Relaxed point defects in Y2Zr2N3 (C2/m)

Each is one defect in a periodic cell, named by the atoms that it adds and removes. Nearby atoms may have rearranged, and its site needn't be the most stable one. Unless it was free, the lattice is the bulk crystal's, which may come from another functional.

One interstitial Cl atom (ClN30Y20Zr20), relaxed in r2SCAN with the lattice free:
71
Lattice="-4.2711 8.4985 -5.6372 11.4296 0.0026 0.0735 -22.8631 -17.0088 -0.1542" pbc="T T T"
Y -23.01 -8.52 -5.081
Y -17.274 -6.83 -4.973
Y -11.564 -5.127 -4.985
Y -17.275 -3.428 -4.973
Y -11.56 -1.742 -4.986
Y -6.018 3.477 -4.969
Y -5.986 -0.14 -4.925
Y -0.18 1.67 -4.883
Y -0.169 5.088 -4.869
Y 5.562 6.803 -4.898
N -24.699 -10.245 -4.378
N -13.252 -6.829 -4.399
N -18.949 -8.539 -4.346
N -13.235 -3.412 -4.329
N -7.539 -1.739 -4.258
N -7.525 1.687 -4.293
N -7.497 -5.124 -4.214
N -1.817 -0.038 -4.229
N -1.851 3.397 -4.201
N 3.889 5.091 -4.217
Zr -20.309 -10.251 -3.827
Zr -14.655 -8.572 -3.81
Zr -14.635 -5.107 -3.828
Zr -8.901 -6.831 -3.721
Zr -8.9 -3.422 -3.729
Zr -3.181 -1.687 -3.73
Zr -8.923 0.008 -3.721
Zr 2.482 3.368 -3.684
Zr -3.331 4.963 -3.636
Zr -3.229 1.791 -3.445
N 6.437 3.376 -2.827
Zr -12.659 -6.838 -2.346
Zr -23.919 -13.606 -2.178
Zr -18.121 -12.014 -2.228
Zr -12.546 -10.238 -2.156
Zr -6.777 -8.536 -2.109
Zr -6.798 -5.137 -2.085
Zr -1.103 -3.43 -2.091
Zr -6.83 -1.707 -2.078
Zr -1.083 -0.02 -2.065
Zr 4.765 1.787 -2.097
N -19.554 -13.627 -1.676
N -13.903 -11.927 -1.595
N -8.143 -10.264 -1.589
N -13.935 -8.562 -1.628
N -8.203 -6.828 -1.554
N -2.517 -5.098 -1.594
N -8.185 -3.399 -1.554
N -2.482 -1.723 -1.553
N 3.257 -0.022 -1.507
N 8.98 1.699 -1.383
Y -21.259 -15.334 -1.016
Y -9.727 -8.638 -0.967
Y -15.537 -13.619 -0.858
Y -9.824 -11.927 -0.934
Y -15.575 -10.216 -0.927
Y -4.163 -6.826 -0.909
Y 1.67 -5.021 -0.881
Y -4.17 -3.412 -0.924
Y 1.563 -1.73 -0.815
Y 7.3 -0.042 -0.762
N -17.128 -15.324 -0.164
N -11.421 -13.619 -0.157
N -11.432 -10.209 -0.159
N -5.699 -11.934 -0.085
N -5.729 -8.524 -0.093
Cl -0.015 -6.835 -0.085
N -5.742 -5.123 -0.089
N -0.035 -3.447 -0.08
N -0.005 -0.024 -0.086
N 5.701 -1.711 -0.015
